Relaxed structures: Cmcm ZrSi2(010) on Pnnm InS(100)

9 cells of ZrSi2(010) on 3 of InS(100), with [100] along [01-1]; the film is strained by +4.0% and +0.5% in the plane and −1.5% along its normal. The learned potential PET-MAD placed the film on the substrate, for up to three pairs of terminations. DFT then relaxed up to 6 Å on each side of the interface, with the rest of the substrate held and the rest of the film rigid, and the same atoms of each slab alone.

The interface (60 In, 60 S, 72 Si and 36 Zr atoms), relaxed in r2SCAN+rVV10:
228
Lattice="3.9544 10.6999 0 -11.8632 0 0 0 0 51.2" pbc="T T F"
S -7.904 6.6 6.565
S -3.95 6.6 6.565
S 0.004 6.6 6.565
In -5.927 6.918 7.899
In -1.973 6.918 7.899
In 1.982 6.918 7.899
S -5.928 9.19 9.05
S -1.973 9.19 9.05
S 1.981 9.19 9.05
In -9.892 4.712 9.764
In -5.937 4.712 9.764
In -1.983 4.712 9.764
In -7.905 9.355 10.607
In -3.951 9.355 10.607
In 0.004 9.355 10.607
S -7.915 3.404 10.769
S -3.96 3.404 10.769
S -0.006 3.404 10.769
S -7.904 6.921 11.426
S -3.949 6.921 11.426
S 0.005 6.921 11.426
In -7.91 1.146 11.904
In -3.955 1.146 11.904
In -0.001 1.146 11.904
In -5.926 6.64 13.037
In -1.972 6.64 13.037
In 1.982 6.64 13.037
S -9.886 1.636 13.466
S -5.932 1.636 13.466
S -1.977 1.636 13.466
S -5.932 9.064 13.636
S -1.977 9.064 13.636
S 1.977 9.064 13.636
In -9.886 4.075 14.111
In -5.932 4.075 14.111
In -1.977 4.075 14.111
In -7.909 9.425 15.235
In -3.954 9.425 15.235
In 0 9.425 15.235
S -7.909 3.714 15.71
S -3.954 3.714 15.71
S 0 3.714 15.71
S -7.909 6.986 15.88
S -3.954 6.986 15.88
S 0 6.986 15.88
In -7.909 1.275 16.355
In -3.954 1.275 16.355
In 0 1.275 16.355
In -5.932 6.625 17.479
In -1.977 6.625 17.479
In 1.977 6.625 17.479
S -9.886 1.636 17.954
S -5.932 1.636 17.954
S -1.977 1.636 17.954
S -5.932 9.064 18.123
S -1.977 9.064 18.123
S 1.977 9.064 18.123
In -9.886 4.075 18.599
In -5.932 4.075 18.599
In -1.977 4.075 18.599
In -7.909 9.425 19.723
In -3.954 9.425 19.723
In 0 9.425 19.723
S -7.909 3.714 20.198
S -3.954 3.714 20.198
S 0 3.714 20.198
S -7.909 6.986 20.367
S -3.954 6.986 20.367
S 0 6.986 20.367
In -7.909 1.275 20.843
In -3.954 1.275 20.843
In 0 1.275 20.843
In -5.932 6.625 21.966
In -1.977 6.625 21.966
In 1.977 6.625 21.966
S -9.886 1.636 22.442
S -5.932 1.636 22.442
S -1.977 1.636 22.442
S -5.932 9.064 22.611
S -1.977 9.064 22.611
S 1.977 9.064 22.611
In -9.886 4.075 23.087
In -5.932 4.075 23.087
In -1.977 4.075 23.087
In -7.909 9.425 24.21
In -3.954 9.425 24.21
In 0 9.425 24.21
S -7.912 3.695 24.652
S 0.005 3.7 24.668
S -3.951 3.791 24.657
S -0.01 6.995 24.958
S -7.95 7.054 25.024
S -4.037 7.058 25.053
In -3.901 1.344 25.196
In -7.91 1.273 25.365
In 0 1.293 25.412
In -2.006 6.175 26.356
In 1.95 6.267 26.471
In -6.025 6.372 26.535
S -5.848 1.562 26.854
S -9.868 1.472 26.989
S -2.028 1.583 26.98
In -0.182 9.823 27.757
In -9.585 3.868 27.925
In -5.911 3.92 27.865
In -2.04 3.923 28.036
S -2.025 7.807 28.254
S 1.811 7.897 28.413
S -6.151 7.969 28.479
In 3.68 10.199 28.632
In -3.586 10.684 29.213
S -7.677 2.891 29.422
S 0.225 4.135 29.403
S -4.087 4.443 29.568
In -8.027 6.596 29.796
In -0.139 6.892 29.862
In -4.045 7.24 29.902
S -0.883 10.593 30.407
S -10.35 0.349 30.645
S -1.874 1.48 30.678
Si -7.418 3.257 31.644
Si 0.873 4.433 31.7
Si -1.328 9.109 31.93
Si 2.251 8.05 32.015
Si -4.744 10.402 31.999
Si -0.344 0.925 32.113
Si -2.539 5.666 32.286
Si -6.124 6.843 32.269
Si -3.892 2.123 32.498
Zr -6.297 0.885 32.625
Zr -4.98 4.463 32.574
Zr -8.527 5.63 32.587
Zr 1.097 10.394 32.577
Zr -9.803 2.134 32.673
Zr -1.464 3.313 32.709
Zr -0.128 6.835 32.702
Zr -3.723 7.991 32.705
Zr -7.206 9.231 32.652
Si -10.475 0.337 34.728
Si -4.568 0.278 34.734
Si -8.086 1.525 34.749
Si -2.132 1.486 34.712
Si -5.66 2.679 34.702
Si -9.171 3.893 34.735
Si -6.749 5.063 34.719
Si -7.872 7.405 34.74
Si 2.912 9.789 34.748
Si -3.019 9.865 34.741
Si 0.313 2.728 34.769
Si -3.234 3.891 34.762
Si -0.821 5.076 34.769
Si -4.351 6.221 34.75
Si 1.634 6.237 34.757
Si -1.912 7.442 34.778
Si -5.481 8.629 34.778
Si 0.531 8.634 34.756
Zr -0.379 0.906 36.881
Zr -3.894 2.095 36.881
Zr -7.409 3.284 36.881
Zr 0.939 4.472 36.881
Zr -2.576 5.661 36.881
Zr -6.091 6.85 36.881
Zr 2.257 8.039 36.881
Zr -1.258 9.228 36.881
Zr -4.773 10.417 36.881
Si -6.31 0.906 37.644
Si -9.825 2.095 37.644
Si -1.477 3.284 37.644
Si -4.992 4.473 37.644
Si -8.507 5.662 37.644
Si -0.159 6.85 37.644
Si -3.674 8.039 37.644
Si -7.189 9.228 37.644
Si 1.159 10.417 37.644
Si -4.552 0.313 39.18
Si -8.067 1.502 39.18
Si 0.281 2.69 39.18
Si -3.234 3.879 39.18
Si -6.749 5.068 39.18
Si 1.599 6.257 39.18
Si -1.916 7.446 39.18
Si -5.431 8.635 39.18
Si 2.917 9.824 39.18
Zr -10.484 0.312 39.944
Zr -2.136 1.501 39.944
Zr -5.651 2.69 39.944
Zr -9.166 3.879 39.944
Zr -0.818 5.068 39.944
Zr -4.333 6.257 39.944
Zr -7.848 7.446 39.944
Zr 0.5 8.635 39.944
Zr -3.014 9.823 39.944
Si -6.312 0.907 42.078
Si -0.373 0.91 42.094
Si -9.828 2.096 42.078
Si -3.889 2.099 42.094
Si -7.404 3.288 42.094
Si -1.479 3.285 42.078
Si -4.994 4.474 42.078
Si 0.945 4.477 42.094
Si -8.509 5.663 42.078
Si -2.57 5.666 42.094
Si -6.085 6.855 42.094
Si -0.161 6.852 42.078
Si -3.676 8.041 42.078
Si 2.263 8.044 42.094
Si -7.191 9.229 42.078
Si -1.252 9.233 42.094
Si -4.767 10.421 42.094
Si 1.157 10.418 42.078
Zr -4.555 0.312 44.186
Zr -8.07 1.501 44.186
Zr 0.278 2.69 44.186
Zr -3.237 3.879 44.186
Zr -6.752 5.068 44.186
Zr 1.596 6.257 44.186
Zr -1.919 7.446 44.186
Zr -5.434 8.635 44.186
Zr 2.914 9.823 44.186
Si -10.488 0.312 44.671
Si -2.14 1.501 44.671
Si -5.655 2.69 44.671
Si -9.17 3.879 44.671
Si -0.822 5.068 44.671
Si -4.336 6.256 44.671
Si -7.852 7.445 44.671
Si 0.497 8.634 44.671
Si -3.018 9.823 44.671

The strained slab of Cmcm ZrSi2(010) alone (72 Si and 36 Zr atoms), relaxed in r2SCAN+rVV10:
108
Lattice="3.9544 10.6999 0 -11.8632 0 0 0 0 25.6" pbc="T T F"
Si -0.375 0.939 6.574
Si -3.89 2.128 6.573
Si -7.404 3.316 6.574
Si 0.943 4.506 6.569
Si -2.572 5.695 6.576
Si -6.087 6.884 6.571
Si 2.261 8.073 6.575
Si -1.254 9.261 6.57
Si -4.769 10.451 6.574
Zr -6.306 0.939 7.052
Zr -9.822 2.128 7.052
Zr -1.473 3.317 7.052
Zr -4.988 4.506 7.052
Zr -8.504 5.694 7.051
Zr -0.155 6.884 7.051
Zr -3.67 8.073 7.052
Zr -7.185 9.261 7.052
Zr 1.163 10.45 7.052
Si -10.479 0.346 9.136
Si -2.131 1.535 9.135
Si -5.646 2.723 9.135
Si -9.161 3.913 9.134
Si -0.813 5.101 9.134
Si -4.327 6.291 9.135
Si -7.843 7.479 9.135
Si 0.506 8.669 9.135
Si -3.009 9.857 9.135
Si -4.55 0.345 9.154
Si -8.064 1.534 9.154
Si 0.284 2.723 9.153
Si -3.231 3.912 9.154
Si -6.747 5.1 9.154
Si 1.602 6.29 9.153
Si -1.913 7.478 9.154
Si -5.428 8.667 9.154
Si 2.92 9.855 9.154
Zr -0.375 0.939 11.273
Zr -3.89 2.128 11.273
Zr -7.405 3.317 11.273
Zr 0.943 4.505 11.273
Zr -2.572 5.694 11.273
Zr -6.087 6.883 11.273
Zr 2.262 8.072 11.273
Zr -1.254 9.261 11.273
Zr -4.769 10.45 11.273
Si -6.305 0.939 12.036
Si -9.82 2.128 12.036
Si -1.472 3.317 12.036
Si -4.987 4.506 12.036
Si -8.502 5.695 12.036
Si -0.154 6.884 12.036
Si -3.669 8.072 12.036
Si -7.184 9.261 12.036
Si 1.164 10.45 12.036
Si -4.547 0.346 13.572
Si -8.062 1.535 13.572
Si 0.286 2.723 13.572
Si -3.229 3.912 13.572
Si -6.744 5.101 13.572
Si 1.604 6.29 13.572
Si -1.911 7.479 13.572
Si -5.426 8.668 13.572
Si 2.922 9.857 13.572
Zr -10.479 0.346 14.336
Zr -2.131 1.534 14.336
Zr -5.646 2.723 14.336
Zr -9.161 3.912 14.336
Zr -0.813 5.101 14.336
Zr -4.328 6.29 14.336
Zr -7.843 7.479 14.336
Zr 0.505 8.668 14.336
Zr -3.01 9.857 14.336
Si -6.308 0.941 16.47
Si -0.369 0.944 16.486
Si -9.823 2.129 16.47
Si -3.884 2.132 16.486
Si -7.399 3.321 16.486
Si -1.475 3.318 16.47
Si -4.99 4.507 16.47
Si 0.949 4.51 16.486
Si -8.505 5.696 16.47
Si -2.566 5.699 16.486
Si -6.081 6.888 16.486
Si -0.157 6.885 16.47
Si -3.672 8.074 16.47
Si 2.268 8.077 16.486
Si -7.187 9.263 16.47
Si -1.248 9.266 16.486
Si -4.763 10.455 16.486
Si 1.162 10.451 16.47
Zr -4.551 0.346 18.578
Zr -8.066 1.534 18.578
Zr 0.283 2.723 18.578
Zr -3.232 3.912 18.578
Zr -6.747 5.101 18.578
Zr 1.601 6.29 18.578
Zr -1.914 7.479 18.578
Zr -5.429 8.668 18.578
Zr 2.919 9.857 18.578
Si -10.483 0.345 19.063
Si -2.135 1.534 19.063
Si -5.65 2.723 19.063
Si -9.165 3.912 19.063
Si -0.817 5.101 19.063
Si -4.332 6.29 19.063
Si -7.847 7.479 19.063
Si 0.501 8.667 19.063
Si -3.014 9.856 19.063

The interface (60 In, 60 S, 72 Si and 36 Zr atoms), relaxed in r2SCAN+rVV10:
228
Lattice="3.9544 10.6999 0 -11.8632 0 0 0 0 51.2" pbc="T T F"
S -7.904 6.6 6.534
S -3.95 6.6 6.534
S 0.004 6.6 6.534
In -5.927 6.918 7.867
In -1.973 6.918 7.867
In 1.982 6.918 7.867
S -5.928 9.19 9.019
S -1.973 9.19 9.019
S 1.981 9.19 9.019
In -9.892 4.712 9.733
In -5.937 4.712 9.733
In -1.983 4.712 9.733
In -7.905 9.355 10.576
In -3.951 9.355 10.576
In 0.004 9.355 10.576
S -7.915 3.404 10.737
S -3.96 3.404 10.737
S -0.006 3.404 10.737
S -7.904 6.921 11.394
S -3.949 6.921 11.394
S 0.005 6.921 11.394
In -7.91 1.146 11.873
In -3.955 1.146 11.873
In -0.001 1.146 11.873
In -5.926 6.64 13.006
In -1.972 6.64 13.006
In 1.982 6.64 13.006
S -9.886 1.636 13.435
S -5.932 1.636 13.435
S -1.977 1.636 13.435
S -5.932 9.064 13.604
S -1.977 9.064 13.604
S 1.977 9.064 13.604
In -9.886 4.075 14.08
In -5.932 4.075 14.08
In -1.977 4.075 14.08
In -7.909 9.425 15.204
In -3.954 9.425 15.204
In 0 9.425 15.204
S -7.909 3.714 15.679
S -3.954 3.714 15.679
S 0 3.714 15.679
S -7.909 6.986 15.848
S -3.954 6.986 15.848
S 0 6.986 15.848
In -7.909 1.275 16.324
In -3.954 1.275 16.324
In 0 1.275 16.324
In -5.932 6.625 17.447
In -1.977 6.625 17.447
In 1.977 6.625 17.447
S -9.886 1.636 17.923
S -5.932 1.636 17.923
S -1.977 1.636 17.923
S -5.932 9.064 18.092
S -1.977 9.064 18.092
S 1.977 9.064 18.092
In -9.886 4.075 18.568
In -5.932 4.075 18.568
In -1.977 4.075 18.568
In -7.909 9.425 19.691
In -3.954 9.425 19.691
In 0 9.425 19.691
S -7.909 3.714 20.167
S -3.954 3.714 20.167
S 0 3.714 20.167
S -7.909 6.986 20.336
S -3.954 6.986 20.336
S 0 6.986 20.336
In -7.909 1.275 20.811
In -3.954 1.275 20.811
In 0 1.275 20.811
In -5.932 6.625 21.935
In -1.977 6.625 21.935
In 1.977 6.625 21.935
S -9.886 1.636 22.411
S -5.932 1.636 22.411
S -1.977 1.636 22.411
S -5.932 9.064 22.58
S -1.977 9.064 22.58
S 1.977 9.064 22.58
In -9.886 4.075 23.055
In -5.932 4.075 23.055
In -1.977 4.075 23.055
In -7.909 9.425 24.179
In -3.954 9.425 24.179
In 0 9.425 24.179
S -7.9 3.733 24.627
S -3.954 3.727 24.628
S -0.006 3.715 24.639
S -7.916 7.107 25.097
S -3.896 7.108 25.078
In -7.93 1.29 25.201
In -3.909 1.284 25.211
S 0.019 7.148 25.184
In -0.022 1.267 25.283
In -5.884 6.515 26.538
In -1.973 6.559 26.716
In 2.002 6.597 26.701
S -5.919 1.466 26.802
S -9.879 1.585 26.804
S -1.991 1.539 26.86
In -5.868 3.944 27.474
In -9.973 4.028 27.704
In -1.905 3.991 27.791
S -1.928 8.512 28.285
S -6.026 8.172 28.4
S 2.213 8.307 28.546
In -8.09 1.096 29.006
S -7.829 3.669 29.002
In -3.875 0.924 29.054
S -3.999 3.536 29.078
S 0.024 3.603 29.26
In 0.107 0.347 29.591
In -3.996 8.992 29.687
In 0.119 8.758 29.977
In -7.773 7.571 30.264
S -5.963 1.111 30.822
S -2 1.549 30.976
S -9.692 1.828 31.061
Si -0.506 7.635 32.288
Si -4.031 9.152 32.342
Si 0.721 5.564 32.393
Si -8.922 6.55 32.437
Si -9.82 3.516 32.531
Si -7.582 4.395 32.485
Si -5.081 5.689 32.521
Si -2.84 6.614 32.462
Si -6.216 8.009 32.478
Si -1.322 10.471 32.498
Si -2.975 0.372 32.57
Si -6.393 2.299 32.617
Si -4.13 3.536 32.589
Si -1.927 4.421 32.572
Si 2.15 9.014 32.558
Si -7.604 10.122 32.585
Si -8.645 0.784 32.697
Si -0.515 1.712 32.66
Zr -2.177 8.585 34.441
Zr 0 3.762 34.503
Zr -7.004 6.189 34.589
Zr 1.306 7.351 34.628
Zr -5.73 9.761 34.648
Zr -4.784 1.481 34.651
Zr -8.299 2.617 34.702
Zr -1.333 0.186 34.761
Zr -3.504 5.055 34.819
Si -7.226 0.229 35.402
Si -10.759 1.433 35.399
Si -2.396 2.636 35.377
Si -5.913 3.831 35.396
Si -9.441 4.993 35.382
Si -1.082 6.195 35.364
Si -4.591 7.426 35.382
Si -8.13 8.527 35.383
Si 0.201 9.736 35.392
Si -8.999 0.842 36.942
Si -0.651 2.03 36.942
Si -4.166 3.219 36.942
Si -7.681 4.408 36.942
Si 0.667 5.597 36.942
Si -2.848 6.786 36.942
Si -6.363 7.975 36.942
Si 1.985 9.164 36.942
Si -1.53 10.352 36.942
Zr -3.068 0.841 37.706
Zr -6.583 2.03 37.706
Zr -10.098 3.219 37.706
Zr -1.75 4.408 37.706
Zr -5.265 5.597 37.706
Zr -8.78 6.786 37.706
Zr -0.432 7.975 37.706
Zr -3.947 9.164 37.706
Zr -7.462 10.352 37.706
Si -7.242 0.247 39.816
Si -1.31 0.247 39.824
Si -10.757 1.436 39.816
Si -4.824 1.436 39.824
Si -8.339 2.625 39.824
Si -2.408 2.625 39.816
Si -5.923 3.814 39.816
Si 0.009 3.814 39.824
Si -9.438 5.003 39.816
Si -3.506 5.002 39.824
Si -7.021 6.191 39.824
Si -1.09 6.192 39.816
Si -4.605 7.381 39.816
Si 1.327 7.38 39.824
Si -8.12 8.569 39.816
Si -2.188 8.569 39.824
Si -5.703 9.758 39.824
Si 0.228 9.758 39.816
Zr -9.003 0.839 41.912
Zr -0.654 2.028 41.912
Zr -4.169 3.216 41.912
Zr -7.684 4.405 41.912
Zr 0.664 5.594 41.912
Zr -2.851 6.783 41.912
Zr -6.366 7.972 41.912
Zr 1.982 9.161 41.912
Zr -1.533 10.35 41.912
Si -3.07 0.839 42.777
Si -6.585 2.028 42.777
Si -10.1 3.217 42.777
Si -1.751 4.406 42.777
Si -5.266 5.595 42.777
Si -8.781 6.784 42.777
Si -0.433 7.973 42.777
Si -3.948 9.161 42.777
Si -7.463 10.35 42.777
Si -1.315 0.244 44.468
Si -4.83 1.433 44.468
Si -8.345 2.622 44.468
Si 0.003 3.811 44.468
Si -3.512 5 44.468
Si -7.027 6.189 44.468
Si 1.321 7.378 44.468
Si -2.194 8.567 44.468
Si -5.709 9.755 44.468
Zr -7.246 0.246 44.76
Zr -10.761 1.435 44.76
Zr -2.413 2.624 44.76
Zr -5.928 3.813 44.76
Zr -9.443 5.002 44.76
Zr -1.095 6.19 44.76
Zr -4.61 7.379 44.76
Zr -8.125 8.568 44.76
Zr 0.223 9.757 44.76

The strained slab of Cmcm ZrSi2(010) alone (72 Si and 36 Zr atoms), relaxed in r2SCAN+rVV10:
108
Lattice="3.9544 10.6999 0 -11.8632 0 0 0 0 25.6" pbc="T T F"
Si -0.647 1.582 6.485
Si -1.169 10.58 6.454
Si -7.675 3.981 6.621
Si -6.208 8.12 6.601
Si -4.093 9.129 6.639
Si -2.994 0.954 6.675
Si -6.602 1.822 6.733
Si -9.811 2.929 6.658
Si -3.872 3.282 6.741
Si -1.8 4.494 6.687
Si -5.012 5.379 6.674
Si 0.709 5.761 6.675
Si -2.952 6.546 6.698
Si -8.947 6.578 6.69
Si -0.097 8 6.678
Si -7.539 10.111 6.709
Si -8.798 0.76 6.779
Si 2.13 8.834 6.759
Zr 0.092 3.696 8.62
Zr -6.95 6.066 8.632
Zr -2.1 8.512 8.621
Zr -1.26 0.114 8.879
Zr -4.716 1.388 8.875
Zr -5.646 9.689 8.924
Zr -8.243 2.49 8.98
Zr -3.413 4.913 8.992
Zr 1.403 7.282 8.996
Si -7.139 0.131 9.529
Si -10.697 1.351 9.541
Si -2.298 2.53 9.525
Si -5.844 3.742 9.532
Si -9.36 4.883 9.5
Si -1.007 6.101 9.496
Si -4.523 7.304 9.501
Si -8.032 8.443 9.522
Si 0.287 9.67 9.531
Si -8.915 0.744 11.103
Si -0.567 1.933 11.103
Si -4.082 3.121 11.103
Si -7.597 4.31 11.103
Si 0.751 5.499 11.103
Si -2.764 6.688 11.103
Si -6.279 7.877 11.103
Si 2.069 9.066 11.103
Si -1.446 10.255 11.103
Zr -2.984 0.744 11.867
Zr -6.499 1.932 11.867
Zr -10.014 3.121 11.867
Zr -1.666 4.31 11.867
Zr -5.181 5.499 11.867
Zr -8.696 6.688 11.867
Zr -0.348 7.877 11.867
Zr -3.863 9.066 11.867
Zr -7.378 10.255 11.867
Si -7.158 0.149 13.977
Si -1.226 0.149 13.985
Si -10.673 1.338 13.977
Si -4.741 1.338 13.985
Si -8.256 2.527 13.985
Si -2.325 2.527 13.977
Si -5.84 3.716 13.977
Si 0.092 3.716 13.985
Si -9.355 4.905 13.977
Si -3.423 4.904 13.985
Si -6.938 6.093 13.985
Si -1.006 6.094 13.977
Si -4.521 7.283 13.977
Si 1.411 7.282 13.985
Si -8.037 8.472 13.977
Si -2.104 8.471 13.985
Si -5.619 9.66 13.985
Si 0.312 9.66 13.977
Zr -8.919 0.741 16.073
Zr -0.571 1.93 16.073
Zr -4.086 3.119 16.073
Zr -7.601 4.308 16.073
Zr 0.748 5.496 16.073
Zr -2.768 6.685 16.073
Zr -6.283 7.874 16.073
Zr 2.066 9.063 16.073
Zr -1.449 10.252 16.073
Si -2.986 0.741 16.938
Si -6.501 1.93 16.938
Si -10.016 3.119 16.938
Si -1.668 4.308 16.938
Si -5.183 5.497 16.938
Si -8.698 6.686 16.938
Si -0.349 7.875 16.938
Si -3.865 9.063 16.938
Si -7.38 10.252 16.938
Si -1.231 0.147 18.629
Si -4.747 1.335 18.629
Si -8.261 2.524 18.629
Si 0.087 3.713 18.629
Si -3.428 4.902 18.629
Si -6.943 6.091 18.629
Si 1.405 7.28 18.629
Si -2.11 8.469 18.629
Si -5.625 9.658 18.629
Zr -7.163 0.148 18.921
Zr -10.678 1.337 18.921
Zr -2.329 2.526 18.921
Zr -5.845 3.715 18.921
Zr -9.36 4.904 18.921
Zr -1.011 6.093 18.921
Zr -4.526 7.281 18.921
Zr -8.041 8.47 18.921
Zr 0.307 9.659 18.921
